Relaxed surfaces of CaCo2Si2 (I4/mmm)

Miller indices refer to the conventional cell with roughly a = 3.9 Å, c = 9.8 Å. A slab's termination, or an adsorbate's site, needn't be the most stable one. Unless it was free, the lattice is the bulk crystal's, which may come from another functional.

A (001) slab (6 Ca, 12 Co and 12 Si atoms), relaxed in PBEsol:
30
Lattice="5.4368 0 0 0 5.4368 0 0 0 29.746" pbc="T T F"
Ca 0 0 7.705
Si 2.718 0 8.838
Si 0 2.718 8.84
Co 1.372 1.372 9.972
Co 4.065 1.372 9.972
Co 1.372 4.065 9.972
Co 4.065 4.065 9.972
Si 0 0 11.106
Si 2.718 2.718 11.149
Ca 2.718 0 12.431
Ca 0 2.718 12.432
Si 0 0 13.709
Si 2.718 2.718 13.717
Co 1.357 1.359 14.873
Co 4.08 1.359 14.873
Co 1.357 4.078 14.873
Co 4.08 4.078 14.873
Si 2.718 0 16.029
Si 0 2.718 16.037
Ca 0 0 17.314
Ca 2.718 2.718 17.315
Si 2.718 0 18.597
Si 0 2.718 18.64
Co 1.372 1.347 19.774
Co 4.065 1.347 19.774
Co 1.372 4.09 19.774
Co 4.065 4.09 19.774
Si 0 0 20.906
Si 2.718 2.718 20.908
Ca 0 2.718 22.041

A (001) slab (3 Ca, 6 Co and 6 Si atoms), relaxed in PBEsol with the first 5 atoms held:
15
Lattice="3.8444 0 0 0 3.8444 0 0 0 28.4519" pbc="T T F"
Ca 1.922 1.922 12.419
Si 0 0 13.713
Co 1.922 0 14.873
Co 0 1.922 14.873
Si 1.922 1.922 16.033
Ca 0 0 7.604
Si 1.922 1.922 8.763
Co 1.922 0 9.952
Co 0 1.922 9.952
Si 0 0 11.109
Ca 0 0 17.321
Si 1.922 1.922 18.602
Co 1.922 0 19.736
Co 0 1.922 19.736
Si 0 0 20.808

A (103) slab (6 Ca, 12 Co and 12 Si atoms), relaxed in PBEsol:
30
Lattice="3.8444 0 0 -1.9222 7.5729 0 0 0 28.7254" pbc="T T F"
Co 1.922 1.642 7.731
Si 0 7.061 7.961
Ca 1.922 4.723 8.098
Si 0 2.42 8.39
Co 0 0.176 8.801
Co 0 6.233 10.02
Si 0 4.013 10.353
Ca 1.922 1.732 10.613
Si 1.922 6.98 10.902
Co 1.922 4.77 11.239
Co 0 3.307 12.489
Si 0 1.094 12.854
Ca 0 6.364 13.124
Si 1.922 4.057 13.366
Co 1.922 1.844 13.739
Co 0 0.383 14.986
Si 1.922 5.743 15.359
Ca 0 3.436 15.602
Si 1.922 1.133 15.871
Co 0 6.492 16.237
Co 1.922 5.029 17.487
Si 1.922 2.819 17.823
Ca 0 0.494 18.112
Si 0 5.787 18.372
Co 0 3.567 18.705
Co 1.922 2.051 19.924
Si 0 7.379 20.335
Ca 1.922 5.077 20.627
Si 0 2.739 20.764
Co 0 0.584 20.994

A (105) slab (12 Ca, 24 Co and 24 Si atoms), relaxed in PBEsol:
60
Lattice="7.6887 0 0 -1.9222 10.7919 0 0 0 25.5116" pbc="T T F"
Ca 0 0.142 7.677
Si 1.956 2.357 7.917
Si 5.733 2.359 7.917
Co 1.925 4.507 8.182
Co 5.764 4.51 8.179
Co 0 2.841 8.857
Co 3.845 2.838 8.912
Si 0 5.118 8.986
Si 3.844 5.107 9.008
Ca 1.924 7.413 9.209
Ca 5.764 7.395 9.279
Si 0.015 9.678 9.558
Si 3.829 9.679 9.561
Co 1.935 1.106 9.737
Co 5.754 1.106 9.736
Co 1.922 10.2 10.577
Co 5.767 10.184 10.576
Si 0 1.624 10.736
Si 3.844 1.628 10.778
Ca 1.919 3.956 11
Ca 5.77 3.955 10.999
Si 0.003 6.237 11.272
Si 3.841 6.236 11.284
Co -0.002 8.476 11.447
Co 3.846 8.475 11.447
Co 1.92 6.779 12.312
Co 5.769 6.772 12.319
Si 1.922 9.01 12.47
Si 5.766 9.004 12.479
Ca 1.909 0.521 12.756
Ca 5.779 0.521 12.756
Si 0 2.83 13.032
Si 3.845 2.823 13.042
Co -0.002 5.061 13.193
Co 3.847 5.054 13.199
Co 1.921 3.358 14.064
Co 5.768 3.358 14.065
Si 1.925 5.598 14.227
Si 5.763 5.597 14.239
Ca -0.003 7.879 14.512
Ca 3.847 7.878 14.512
Si 1.922 10.206 14.733
Si 5.766 10.21 14.775
Co 0 1.649 14.936
Co 3.845 1.634 14.934
Co 0.013 10.727 15.775
Co 3.831 10.728 15.775
Si 1.937 2.155 15.951
Si 5.752 2.156 15.953
Ca 0.002 4.439 16.233
Ca 3.842 4.42 16.303
Si 1.922 6.727 16.504
Si 5.766 6.716 16.525
Co 1.922 8.996 16.599
Co 5.766 8.993 16.654
Co 0.003 7.324 17.333
Co 3.841 7.327 17.33
Si 0.033 9.475 17.595
Si 3.81 9.476 17.594
Ca 0 0.9 17.835

A (116) slab (8 Ca, 16 Co and 16 Si atoms), relaxed in PBEsol:
40
Lattice="5.4368 0 0 0 9.5185 0 0 0 25.4193" pbc="T T F"
Si 0 3.362 7.624
Ca 0 0.305 7.834
Co 1.419 5.001 7.955
Co 4.018 5.001 7.955
Si 0 6.704 8.084
Si 2.718 0.907 8.969
Ca 2.718 7.422 9.132
Co 1.363 2.651 9.225
Co 4.074 2.651 9.225
Si 2.718 4.402 9.605
Si 0 8.03 10.271
Co 1.346 0.284 10.613
Co 4.091 0.284 10.613
Ca 0 5.071 10.607
Si 0 2.051 10.905
Si 2.718 5.735 11.748
Ca 2.718 2.723 12.013
Co 1.363 7.501 11.988
Co 4.074 7.501 11.988
Si 2.718 9.258 12.308
Si 0 3.399 13.112
Ca 0 0.415 13.406
Co 1.356 5.155 13.431
Co 4.081 5.155 13.431
Si 0 6.922 13.671
Si 2.718 1.087 14.514
Co 1.372 2.854 14.806
Co 4.065 2.854 14.806
Ca 2.718 7.586 14.812
Si 2.718 4.627 15.148
Si 0 8.255 15.814
Co 1.356 0.488 16.194
Co 4.081 0.488 16.194
Ca 0 5.234 16.287
Si 0 2.231 16.45
Si 2.718 5.953 17.336
Co 1.3 7.656 17.464
Co 4.137 7.656 17.464
Ca 2.718 2.834 17.585
Si 2.718 9.295 17.795
